Relaxed structures: Ia-3 Lu2O3(110) on Ama2 Sr2SnS4(010)

2 cells of Lu2O3(110) on 2 of Sr2SnS4(010), with [001] along [100]; the film is strained by +0.5% and −2.4% in the plane and +1.1% along its normal. The learned potential PET-MAD placed the film on the substrate, for up to three pairs of terminations. DFT then relaxed up to 6 Å on each side of the interface, with the rest of the substrate held and the rest of the film rigid, and the same atoms of each slab alone.

The interface (80 Lu, 120 O, 64 S, 16 Sn and 32 Sr atoms), relaxed in r2SCAN+rVV10:
312
Lattice="0 9.9942 0 -14.5495 0 0 0 0 51.84" pbc="T T F"
Sr -14.341 0.11 6.728
Sr -7.066 0.11 6.728
S -8.675 2.491 6.845
S -1.4 2.491 6.845
S -13.382 7.399 6.774
S -6.107 7.399 6.774
Sr -10.853 7.238 8.255
Sr -3.578 7.238 8.255
S -12.098 0.713 8.444
S -4.823 0.713 8.444
Sn -10.448 2.502 8.421
Sn -3.173 2.502 8.421
S -11.845 4.449 8.48
S -4.57 4.449 8.48
Sn -14.442 7.332 8.947
Sn -7.167 7.332 8.947
S -8.687 9.205 8.888
S -1.412 9.205 8.888
S -8.58 5.468 9.189
S -1.305 5.468 9.189
Sr -14.196 2.994 9.365
Sr -6.921 2.994 9.365
S -9.455 2.353 10.629
S -2.18 2.353 10.629
S -12.706 7.452 10.629
S -5.431 7.452 10.629
Sr -10.973 9.965 11.289
Sr -3.698 9.965 11.289
Sr -10.769 4.912 11.373
Sr -3.494 4.912 11.373
S -12.645 2.499 11.941
S -5.37 2.499 11.941
S -9.568 7.496 12.029
S -2.293 7.496 12.029
Sr -14.265 7.496 13.273
Sr -6.99 7.496 13.273
S -8.476 0.548 13.643
S -1.201 0.548 13.643
Sn -14.353 2.499 13.613
Sn -7.079 2.499 13.613
S -8.476 4.449 13.643
S -1.201 4.449 13.643
S -12.113 5.546 14.136
S -4.838 5.546 14.136
S -12.113 9.446 14.136
S -4.838 9.446 14.136
Sn -10.716 7.496 14.166
Sn -3.441 7.496 14.166
Sr -10.628 2.499 14.506
Sr -3.353 2.499 14.506
S -13.205 2.499 15.751
S -5.931 2.499 15.751
S -9.008 7.496 15.838
S -1.733 7.496 15.838
Sr -7.279 0 16.471
Sr -0.005 0 16.471
Sr -7.279 4.997 16.471
Sr -0.005 4.997 16.471
S -9.008 2.499 17.105
S -1.733 2.499 17.105
S -13.205 7.496 17.192
S -5.931 7.496 17.192
Sr -10.628 7.496 18.437
Sr -3.353 7.496 18.437
S -12.113 0.548 18.807
S -4.838 0.548 18.807
Sn -10.716 2.499 18.776
Sn -3.441 2.499 18.776
S -12.113 4.449 18.807
S -4.838 4.449 18.807
S -8.476 5.546 19.3
S -1.201 5.546 19.3
Sn -14.353 7.496 19.33
Sn -7.079 7.496 19.33
S -8.476 9.446 19.3
S -1.201 9.446 19.3
Sr -14.265 2.499 19.669
Sr -6.99 2.499 19.669
S -9.568 2.499 20.914
S -2.293 2.499 20.914
S -12.645 7.496 21.002
S -5.37 7.496 21.002
Sr -10.781 4.999 21.592
Sr -3.268 9.878 21.559
Sr -11.079 0.204 21.719
Sr -4.063 4.709 21.803
S -5.621 1.688 22.263
S -12.851 2.621 22.333
S -9.621 7.685 22.284
S -2.441 7.113 22.511
Sr -7.096 8.884 23.174
S -8.057 4.693 23.268
Sr -14.322 7.894 23.409
S -1.041 0.464 23.715
Sn -7.302 2.491 23.757
S -9.101 0.898 23.864
Sn -14.075 2.264 24.367
S -11.635 5.303 24.398
Sn -10.461 7.396 24.528
Sn -3.205 6.856 24.791
S -4.185 4.705 24.871
S -1.075 3.787 25.343
S -12.24 8.769 25.291
S -4.939 8.444 25.449
Sr -10.006 3.153 25.529
S -8.407 7.812 25.671
Sr -6.725 5.527 25.806
S -1.263 7.561 25.96
Sr -2.816 0.709 26.121
S -6.763 2.499 26.084
S -12.531 2.049 26.208
Sr -13.581 5.855 26.497
O -9.994 3.895 27.881
O -3.124 2.183 27.998
Lu -1.375 3.498 28.096
O -6.57 4.978 28.083
O -2.841 9.36 28.122
Lu -8.815 8.508 28.19
Lu -12.121 8.824 28.233
O -14.055 9.902 28.21
Lu -4.716 3.729 28.287
O -10.604 7.231 28.316
Lu -12.035 3.518 28.427
O -13.986 4.426 28.38
O -13.581 7.242 28.425
Lu -4.873 8.708 28.385
O -10.239 9.955 28.441
O -2.824 4.856 28.503
O -6.861 9.334 28.522
Lu -8.015 3.292 28.601
Lu -0.917 8.39 28.562
O -6.11 2.337 28.851
O -4.846 7.152 29.722
Lu -2.767 0.897 29.768
O -12.177 2.098 29.84
O -1.015 2.335 29.843
Lu -10.015 5.876 29.794
O -8.292 7.275 29.871
O -8.576 1.78 30.049
O -1.262 6.804 30.049
Lu -13.939 0.82 30.099
Lu -6.639 0.808 30.114
O -11.866 4.816 30.133
Lu -13.842 5.89 30.059
Lu -6.59 5.86 30.062
O -4.641 9.86 30.173
Lu -10.49 0.832 30.35
O -8.32 4.527 30.32
O -4.905 4.463 30.331
Lu -3.172 5.849 30.342
O -12.245 9.416 30.342
O -1.161 9.561 30.415
O -3.062 1.798 31.745
Lu -12.325 3.334 31.715
O -10.331 6.755 31.742
Lu -5.028 8.34 31.703
O -6.399 2.279 31.824
O -14.183 4.554 31.819
O -13.648 7.276 31.779
Lu -8.423 3.012 31.925
Lu -1.163 3.018 31.921
Lu -8.426 7.988 31.927
Lu -1.15 8.009 31.928
O -6.918 9.508 31.893
O -2.652 4.554 32.022
O -9.928 9.527 32.011
O -13.823 1.811 32.085
O -10.476 2.284 32.089
O -6.515 6.781 32.053
O -3.199 7.282 32.08
Lu -4.565 3.347 32.154
Lu -11.822 8.341 32.156
O -8.492 4.551 33.429
O -1.218 9.548 33.429
Lu -6.378 0.845 33.503
O -11.911 4.407 33.514
Lu -13.653 5.842 33.503
O -4.636 9.404 33.514
Lu -2.971 0.849 33.745
Lu -10.247 0.853 33.747
O -4.943 4.894 33.67
Lu -10.245 5.846 33.745
Lu -2.973 5.85 33.747
O -12.218 9.891 33.67
O -8.272 1.804 33.825
O -0.997 6.801 33.825
Lu -14.113 0.857 33.989
O -1.308 2.292 33.977
Lu -6.838 5.854 33.989
O -8.583 7.289 33.977
O -4.72 2.148 34.061
O -11.995 7.145 34.061
Lu -8.66 3.347 35.329
Lu -1.385 8.344 35.329
O -2.737 4.42 35.422
O -13.975 4.904 35.431
O -10.012 9.417 35.422
O -6.7 9.901 35.431
O -10.572 2.153 35.487
O -3.297 7.15 35.487
Lu -12.063 3.694 35.575
Lu -4.786 3.678 35.578
Lu -12.06 8.675 35.578
Lu -4.788 8.691 35.575
O -13.556 2.147 35.663
O -6.835 4.417 35.73
O -10.152 4.9 35.723
O -6.281 7.144 35.663
O -14.11 9.414 35.73
O -2.877 9.897 35.723
Lu -0.917 3.35 35.822
Lu -8.192 8.347 35.822
O -4.857 2.14 37.088
O -12.131 7.137 37.088
Lu -10.021 0.861 37.163
O -8.284 2.293 37.178
Lu -2.746 5.859 37.163
O -1.009 7.29 37.178
O -1.304 1.811 37.328
O -8.579 6.809 37.328
Lu -13.883 0.848 37.406
Lu -6.611 0.851 37.406
Lu -13.886 5.848 37.406
Lu -6.609 5.845 37.406
O -4.636 4.884 37.485
O -11.911 9.881 37.485
Lu -3.199 0.84 37.649
O -12.213 4.408 37.634
Lu -10.473 5.837 37.649
O -4.938 9.405 37.634
O -1.088 4.558 37.723
O -8.362 9.555 37.723
Lu -5.027 3.346 38.99
Lu -12.302 8.343 38.99
O -10.34 1.801 39.09
O -13.659 2.281 39.081
O -3.065 6.798 39.09
O -6.384 7.278 39.081
Lu -8.429 3.006 39.238
Lu -1.157 3.018 39.235
O -6.933 4.552 39.151
Lu -8.432 8.015 39.235
Lu -1.155 8.003 39.238
O -14.208 9.549 39.151
O -9.92 4.549 39.326
O -2.645 9.546 39.326
O -6.516 1.792 39.382
O -3.207 2.28 39.39
O -13.791 6.789 39.382
O -10.482 7.277 39.39
Lu -11.832 3.354 39.482
Lu -4.558 8.351 39.482
O -1.219 4.558 40.745
O -8.494 9.555 40.745
Lu -13.649 0.832 40.857
O -4.657 4.381 40.858
Lu -6.374 5.83 40.857
O -11.931 9.378 40.858
O -12.211 4.9 41.007
O -4.936 9.897 41.007
Lu -2.962 0.835 41.082
Lu -10.256 0.853 41.066
Lu -10.237 5.832 41.082
Lu -2.982 5.85 41.066
O -0.997 1.805 41.151
O -8.271 6.802 41.151
Lu -6.854 0.857 41.296
O -8.586 2.312 41.338
Lu -14.128 5.854 41.296
O -1.312 7.31 41.338
O -11.994 2.166 41.418
O -4.719 7.163 41.418
Lu -1.399 3.305 42.695
Lu -8.674 8.302 42.695
O -3.28 2.141 42.795
O -9.997 4.421 42.816
O -6.712 4.868 42.787
O -10.555 7.138 42.795
O -2.722 9.418 42.816
O -13.986 9.865 42.787
Lu -4.807 3.641 42.965
Lu -12.03 3.687 43.026
O -2.913 4.899 43.034
Lu -12.082 8.638 42.965
Lu -4.755 8.684 43.026
O -10.187 9.896 43.034
O -6.345 2.104 43.066
O -14.101 4.397 43.058
O -13.62 7.102 43.066
O -6.827 9.394 43.058
Lu -8.242 3.275 43.371
Lu -0.967 8.273 43.371
Lu -2.666 0.825 44.489
O -12.101 2.125 44.452
O -0.991 2.28 44.498
Lu -9.941 5.822 44.489
O -4.826 7.122 44.452
O -8.266 7.277 44.498
Lu -6.631 0.75 44.615
Lu -13.906 5.747 44.615
Lu -13.914 0.816 44.679
Lu -6.639 5.813 44.679
O -4.654 0.168 44.831
Lu -10.582 0.811 44.848
O -8.583 1.595 44.816
O -11.928 5.165 44.831
Lu -3.308 5.809 44.848
O -1.308 6.592 44.816
O -4.897 4.393 44.986
O -12.172 9.39 44.986
O -8.335 4.585 45.062
O -1.06 9.582 45.062

The strained slab of Ia-3 Lu2O3(110) alone (80 Lu and 120 O atoms), relaxed in r2SCAN+rVV10:
200
Lattice="0 9.9942 0 -14.5495 0 0 0 0 30.24" pbc="T T F"
O -10.048 4.201 6.748
O -6.617 4.96 6.702
O -2.773 9.198 6.748
O -13.892 9.958 6.702
O -3.228 2.242 6.79
Lu -1.5 3.477 6.769
O -10.503 7.239 6.79
Lu -8.775 8.474 6.769
O -14.094 4.325 6.921
O -6.819 9.322 6.921
Lu -12.062 3.737 6.986
Lu -4.819 3.734 6.957
O -2.903 4.927 7.018
Lu -12.093 8.731 6.957
Lu -4.788 8.734 6.986
O -10.178 9.924 7.018
O -6.291 2.28 7.092
O -13.565 7.277 7.092
Lu -8.105 3.448 7.153
Lu -0.83 8.445 7.153
Lu -2.75 0.864 8.314
O -12.138 2.189 8.314
Lu -10.024 5.861 8.314
O -4.863 7.186 8.314
O -1.03 2.338 8.441
O -8.304 7.335 8.441
Lu -13.885 0.905 8.614
Lu -6.664 0.866 8.565
O -8.584 1.843 8.596
Lu -13.939 5.863 8.565
Lu -6.61 5.902 8.614
O -1.31 6.84 8.596
O -11.944 4.9 8.702
O -4.669 9.897 8.702
Lu -10.473 0.896 8.901
O -4.95 4.473 8.929
O -8.307 4.581 8.948
Lu -3.199 5.893 8.901
O -12.225 9.47 8.929
O -1.032 9.578 8.948
O -3.065 1.784 10.304
O -6.383 2.278 10.322
Lu -12.331 3.374 10.263
O -10.34 6.781 10.304
O -13.658 7.275 10.322
Lu -5.056 8.371 10.263
O -14.208 4.556 10.399
O -6.933 9.553 10.399
Lu -8.414 3.029 10.481
Lu -1.169 3.026 10.495
Lu -8.444 8.023 10.495
Lu -1.139 8.026 10.481
O -13.801 1.827 10.625
O -10.483 2.314 10.639
O -2.663 4.565 10.563
O -6.526 6.824 10.625
O -3.208 7.312 10.639
O -9.938 9.562 10.563
Lu -4.558 3.348 10.721
Lu -11.833 8.345 10.721
O -8.5 4.567 11.982
O -1.225 9.564 11.982
Lu -6.386 0.86 12.056
O -11.918 4.423 12.067
Lu -13.661 5.857 12.056
O -4.643 9.42 12.067
O -4.951 4.91 12.223
O -12.225 9.907 12.223
Lu -10.255 0.868 12.299
Lu -2.978 0.865 12.298
Lu -10.253 5.862 12.298
Lu -2.98 5.865 12.299
O -8.28 1.819 12.378
O -1.005 6.816 12.378
Lu -14.121 0.872 12.542
O -1.316 2.307 12.53
Lu -6.846 5.869 12.542
O -8.591 7.304 12.53
O -4.728 2.163 12.614
O -12.003 7.161 12.614
Lu -8.668 3.362 13.882
Lu -1.393 8.359 13.882
O -10.58 2.169 14.04
O -2.745 4.436 13.974
O -13.982 4.919 13.984
O -3.305 7.166 14.04
O -10.02 9.433 13.974
O -6.707 9.916 13.984
Lu -12.071 3.71 14.128
Lu -4.793 3.694 14.13
Lu -12.068 8.691 14.13
Lu -4.796 8.707 14.128
O -13.564 2.162 14.216
O -6.289 7.159 14.216
O -6.843 4.433 14.283
O -10.159 4.915 14.275
O -14.118 9.43 14.283
O -2.884 9.912 14.275
Lu -0.925 3.366 14.375
Lu -8.2 8.363 14.375
O -4.864 2.156 15.64
O -12.139 7.153 15.64
Lu -10.029 0.877 15.716
O -8.291 2.309 15.731
Lu -2.754 5.874 15.716
O -1.016 7.306 15.731
O -1.312 1.827 15.88
O -8.587 6.824 15.88
Lu -13.891 0.864 15.959
Lu -6.619 0.867 15.959
O -4.644 4.899 16.038
Lu -13.893 5.864 15.959
Lu -6.616 5.861 15.959
O -11.919 9.896 16.038
Lu -3.206 0.855 16.201
O -12.22 4.423 16.187
Lu -10.481 5.853 16.201
O -4.945 9.42 16.187
O -1.095 4.573 16.275
O -8.37 9.57 16.275
Lu -5.035 3.361 17.543
Lu -12.31 8.358 17.543
O -10.348 1.817 17.642
O -13.666 2.296 17.634
O -3.073 6.814 17.642
O -6.392 7.293 17.634
O -6.941 4.567 17.703
O -14.216 9.564 17.703
Lu -8.437 3.021 17.79
Lu -1.165 3.034 17.788
Lu -8.439 8.031 17.788
Lu -1.162 8.018 17.79
O -6.524 1.808 17.935
O -3.215 2.296 17.943
O -9.928 4.565 17.879
O -13.799 6.805 17.935
O -10.489 7.293 17.943
O -2.653 9.562 17.879
Lu -11.84 3.369 18.035
Lu -4.565 8.366 18.035
O -1.227 4.573 19.298
O -8.502 9.57 19.298
Lu -13.656 0.848 19.409
O -4.664 4.396 19.41
Lu -6.382 5.845 19.409
O -11.939 9.394 19.41
Lu -2.97 0.85 19.635
Lu -10.264 0.869 19.619
O -12.219 4.915 19.559
Lu -10.245 5.847 19.635
Lu -2.989 5.866 19.619
O -4.944 9.912 19.559
O -1.004 1.821 19.704
O -8.279 6.818 19.704
Lu -6.861 0.873 19.849
Lu -14.136 5.87 19.849
O -8.594 2.328 19.89
O -1.319 7.325 19.89
O -12.002 2.181 19.971
O -4.727 7.178 19.971
Lu -1.407 3.321 21.247
Lu -8.681 8.318 21.247
O -3.288 2.156 21.348
O -6.719 4.883 21.34
O -10.562 7.153 21.348
O -13.994 9.881 21.34
O -10.005 4.437 21.369
O -2.73 9.434 21.369
Lu -4.815 3.656 21.518
Lu -12.089 8.653 21.518
O -6.353 2.12 21.618
Lu -12.038 3.702 21.579
O -14.109 4.413 21.61
O -2.92 4.915 21.586
O -13.628 7.117 21.618
Lu -4.763 8.699 21.579
O -6.834 9.41 21.61
O -10.195 9.912 21.586
Lu -8.249 3.291 21.924
Lu -0.975 8.288 21.924
Lu -2.673 0.84 23.042
O -12.108 2.14 23.004
Lu -9.948 5.838 23.042
O -4.834 7.137 23.004
O -0.999 2.296 23.051
O -8.273 7.293 23.051
Lu -13.921 0.832 23.231
Lu -6.639 0.765 23.168
Lu -13.914 5.763 23.168
Lu -6.647 5.829 23.231
O -4.661 0.184 23.384
Lu -10.59 0.827 23.401
O -8.591 1.61 23.368
O -11.936 5.181 23.384
Lu -3.315 5.824 23.401
O -1.316 6.607 23.368
O -4.905 4.409 23.538
O -12.18 9.406 23.538
O -8.342 4.6 23.615
O -1.068 9.597 23.615

The interface (80 Lu, 120 O, 64 S, 16 Sn and 32 Sr atoms), relaxed in r2SCAN+rVV10:
312
Lattice="0 9.9942 0 -14.5495 0 0 0 0 51.84" pbc="T T F"
Sr -14.341 0.11 6.632
Sr -7.066 0.11 6.632
S -8.675 2.491 6.749
S -1.4 2.491 6.749
S -13.382 7.399 6.678
S -6.107 7.399 6.678
Sr -10.853 7.238 8.159
Sr -3.578 7.238 8.159
S -12.098 0.713 8.348
S -4.823 0.713 8.348
Sn -10.448 2.502 8.325
Sn -3.173 2.502 8.325
S -11.845 4.449 8.384
S -4.57 4.449 8.384
S -8.687 9.205 8.792
S -1.412 9.205 8.792
Sn -14.442 7.332 8.851
Sn -7.167 7.332 8.851
S -8.58 5.468 9.093
S -1.305 5.468 9.093
Sr -14.196 2.994 9.27
Sr -6.921 2.994 9.27
S -9.455 2.353 10.534
S -2.18 2.353 10.534
S -12.706 7.452 10.533
S -5.431 7.452 10.533
Sr -10.973 9.965 11.193
Sr -3.698 9.965 11.193
Sr -10.769 4.912 11.277
Sr -3.494 4.912 11.277
S -12.645 2.499 11.845
S -5.37 2.499 11.845
S -9.568 7.496 11.933
S -2.293 7.496 11.933
Sr -14.265 7.496 13.178
Sr -6.99 7.496 13.178
S -8.476 0.548 13.547
S -1.201 0.548 13.547
Sn -14.353 2.499 13.517
Sn -7.079 2.499 13.517
S -8.476 4.449 13.547
S -1.201 4.449 13.547
S -12.113 5.546 14.04
S -4.838 5.546 14.04
S -12.113 9.446 14.04
S -4.838 9.446 14.04
Sn -10.716 7.496 14.07
Sn -3.441 7.496 14.07
Sr -10.628 2.499 14.41
Sr -3.353 2.499 14.41
S -13.205 2.499 15.655
S -5.931 2.499 15.655
S -9.008 7.496 15.742
S -1.733 7.496 15.742
Sr -7.279 0 16.375
Sr -0.005 0 16.375
Sr -7.279 4.997 16.375
Sr -0.005 4.997 16.375
S -9.008 2.499 17.009
S -1.733 2.499 17.009
S -13.205 7.496 17.096
S -5.931 7.496 17.096
Sr -10.628 7.496 18.341
Sr -3.353 7.496 18.341
S -12.113 0.548 18.711
S -4.838 0.548 18.711
Sn -10.716 2.499 18.681
Sn -3.441 2.499 18.681
S -12.113 4.449 18.711
S -4.838 4.449 18.711
S -8.476 5.546 19.204
S -1.201 5.546 19.204
Sn -14.353 7.496 19.234
Sn -7.079 7.496 19.234
S -8.476 9.446 19.204
S -1.201 9.446 19.204
Sr -14.265 2.499 19.573
Sr -6.99 2.499 19.573
S -9.568 2.499 20.818
S -2.293 2.499 20.818
S -12.645 7.496 20.906
S -5.37 7.496 20.906
Sr -10.904 4.996 21.507
Sr -10.808 9.992 21.467
Sr -3.898 4.839 21.577
Sr -3.398 9.928 21.628
S -5.461 2.232 22.022
S -2.1 7.139 22.196
S -12.85 2.36 22.527
S -9.703 7.49 22.476
Sr -6.964 7.923 23.407
Sr -14.113 7.782 23.545
S -8.397 4.313 23.706
S -1.135 0.231 23.842
S -8.642 0.512 23.78
Sn -7.052 2.294 23.761
S -11.951 5.3 24.32
S -4.87 5.623 24.273
Sn -3.183 7.289 24.34
S -4.566 9.252 24.365
Sn -14.339 2.048 24.51
Sr -10.618 2.592 24.584
Sn -10.511 7.201 24.75
S -1.477 3.409 25.65
S -12.122 8.745 25.562
S -5.805 2.337 25.833
S -1.338 7.191 25.86
S -8.476 7.501 25.969
Sr -6.983 5.071 26.099
Sr -3.087 0.83 26.255
S -12.737 1.955 26.294
Sr -13.822 5.151 26.629
O -3.132 9.296 28.139
O -10.396 4.175 28.171
O -6.997 4.384 28.307
Lu -12.629 8.172 28.29
O -3.385 2.103 28.431
Lu -5.426 2.884 28.437
O -14.353 9.424 28.36
O -14.023 3.79 28.538
Lu -1.436 7.98 28.499
Lu -1.441 3.083 28.611
O -14.066 6.66 28.618
O -10.744 7.194 28.612
Lu -8.767 8.061 28.615
O -6.737 8.609 28.583
Lu -8.753 2.908 28.699
O -10.34 1.537 28.847
Lu -12.031 2.913 28.772
Lu -4.748 8.02 28.843
O -3.081 6.629 28.856
O -6.96 1.707 29.009
Lu -10.34 5.524 29.909
Lu -2.997 0.512 29.988
O -1.159 1.739 30.183
O -4.993 3.926 30.201
O -1.648 4.439 30.165
O -8.44 6.683 30.176
O -12.308 8.962 30.207
O -8.944 9.406 30.217
Lu -6.877 0.069 30.302
Lu -14.189 0.174 30.32
Lu -14.109 5.17 30.263
Lu -6.896 5.174 30.332
O -12.095 4.388 30.431
O -12.657 1.681 30.461
O -8.795 3.954 30.493
O -5.377 6.671 30.47
O -1.543 8.95 30.47
O -4.782 9.394 30.467
Lu -10.786 0.488 30.607
Lu -3.498 5.514 30.576
O -14.092 6.686 31.805
O -3.39 1.542 31.896
O -6.798 1.653 31.859
Lu -1.667 2.991 31.93
O -10.685 6.52 31.897
Lu -8.964 7.945 31.92
O -10.368 2.026 32.097
O -3.098 7.02 32.101
Lu -12.35 7.969 32.149
Lu -12.328 2.996 32.151
Lu -5.073 2.967 32.162
O -14.298 3.954 32.2
Lu -5.058 7.974 32.181
O -7.031 8.903 32.239
Lu -8.46 2.976 32.403
O -6.739 4.418 32.38
Lu -1.199 7.991 32.388
O -14.025 9.408 32.392
O -3.313 4.266 32.478
O -10.6 9.25 32.491
Lu -6.65 0.482 33.731
Lu -13.925 5.479 33.731
O -12.568 1.547 33.822
O -1.337 2.027 33.831
O -5.293 6.544 33.822
O -8.612 7.024 33.831
O -12.018 4.274 33.892
O -4.744 9.271 33.892
Lu -10.52 0.81 33.976
Lu -3.248 0.822 33.979
Lu -10.523 5.819 33.979
Lu -3.245 5.807 33.976
O -8.47 1.548 34.131
O -5.161 2.036 34.123
O -9.032 4.276 34.067
O -1.196 6.545 34.131
O -12.436 7.033 34.123
O -1.757 9.273 34.067
Lu -14.394 0.474 34.223
Lu -7.12 5.472 34.223
O -3.185 4.274 35.49
O -10.46 9.271 35.49
Lu -12.573 2.983 35.564
O -14.316 4.418 35.575
Lu -5.299 7.98 35.564
O -7.042 9.415 35.575
O -6.734 3.931 35.731
O -14.009 8.928 35.731
Lu -8.705 2.975 35.808
Lu -1.432 2.979 35.806
Lu -8.707 7.976 35.806
Lu -1.43 7.973 35.808
O -10.68 2.024 35.886
O -3.405 7.021 35.886
O -3.094 1.537 36.038
O -10.369 6.534 36.038
O -14.232 1.68 36.122
Lu -4.839 2.971 36.051
O -6.957 6.677 36.122
Lu -12.114 7.968 36.051
Lu -10.292 0.481 37.39
Lu -3.017 5.479 37.39
O -8.38 1.675 37.549
O -12.252 3.921 37.492
O -8.94 4.405 37.483
O -1.105 6.672 37.549
O -4.977 8.918 37.492
O -1.665 9.402 37.483
Lu -6.889 0.134 37.636
Lu -14.166 0.15 37.639
Lu -14.164 5.131 37.636
Lu -6.892 5.147 37.639
O -5.396 1.681 37.724
O -12.671 6.679 37.724
O -1.526 3.926 37.784
O -4.842 4.408 37.791
O -8.8 8.923 37.784
O -12.117 9.405 37.791
Lu -3.485 0.478 37.883
Lu -10.76 5.475 37.883
O -14.095 1.688 39.149
O -6.821 6.685 39.149
O -10.668 1.535 39.239
Lu -8.931 2.967 39.224
O -3.394 6.532 39.239
Lu -1.656 7.964 39.224
O -3.098 2.017 39.389
O -10.373 7.014 39.389
Lu -12.341 2.977 39.468
Lu -5.069 2.98 39.467
O -7.041 3.941 39.547
Lu -12.343 7.977 39.467
Lu -5.066 7.974 39.468
O -14.316 8.939 39.547
Lu -1.204 2.988 39.71
O -14.014 4.418 39.696
Lu -8.479 7.985 39.71
O -6.739 9.415 39.696
O -10.59 4.268 39.784
O -3.315 9.265 39.784
Lu -13.926 0.501 41.079
O -5.295 1.52 41.144
Lu -6.651 5.498 41.079
O -12.57 6.518 41.144
O -8.601 2.026 41.158
O -4.745 4.274 41.228
O -1.326 7.023 41.158
O -12.02 9.271 41.228
Lu -10.529 0.827 41.298
Lu -3.23 0.801 41.318
Lu -10.505 5.798 41.318
Lu -3.254 5.824 41.298
O -1.752 4.277 41.392
O -9.027 9.274 41.392
Lu -7.136 0.461 41.532
O -1.2 1.564 41.469
O -12.432 2.075 41.495
Lu -14.411 5.458 41.532
O -8.475 6.561 41.469
O -5.158 7.073 41.495
Lu -5.279 2.957 42.913
O -10.408 4.25 42.858
O -7.037 4.387 42.888
Lu -12.553 7.954 42.913
O -3.134 9.247 42.858
O -14.312 9.384 42.888
O -14.031 3.934 43.118
O -6.756 8.931 43.118
O -3.404 1.988 43.215
Lu -8.699 2.935 43.211
O -10.679 6.985 43.215
Lu -1.425 7.932 43.211
Lu -1.485 2.98 43.273
Lu -8.759 7.977 43.273
O -10.387 1.469 43.375
O -3.112 6.466 43.375
O -6.942 1.656 43.492
Lu -12.122 2.966 43.529
O -14.217 6.653 43.492
Lu -4.847 7.963 43.529
Lu -2.927 0.38 44.692
Lu -10.202 5.377 44.692
O -1.115 1.559 44.755
O -4.986 3.87 44.828
O -8.389 6.556 44.755
O -12.261 8.867 44.828
Lu -14.176 0.095 44.894
Lu -6.875 0.12 44.855
Lu -14.15 5.117 44.855
Lu -6.902 5.093 44.894
O -1.617 4.499 44.964
O -8.891 9.496 44.964
Lu -10.859 0.346 45.079
O -12.588 1.589 45.069
O -8.722 3.847 45.142
O -12.144 4.624 45.116
Lu -3.584 5.343 45.079
O -5.313 6.587 45.069
O -1.448 8.844 45.142
O -4.869 9.621 45.116
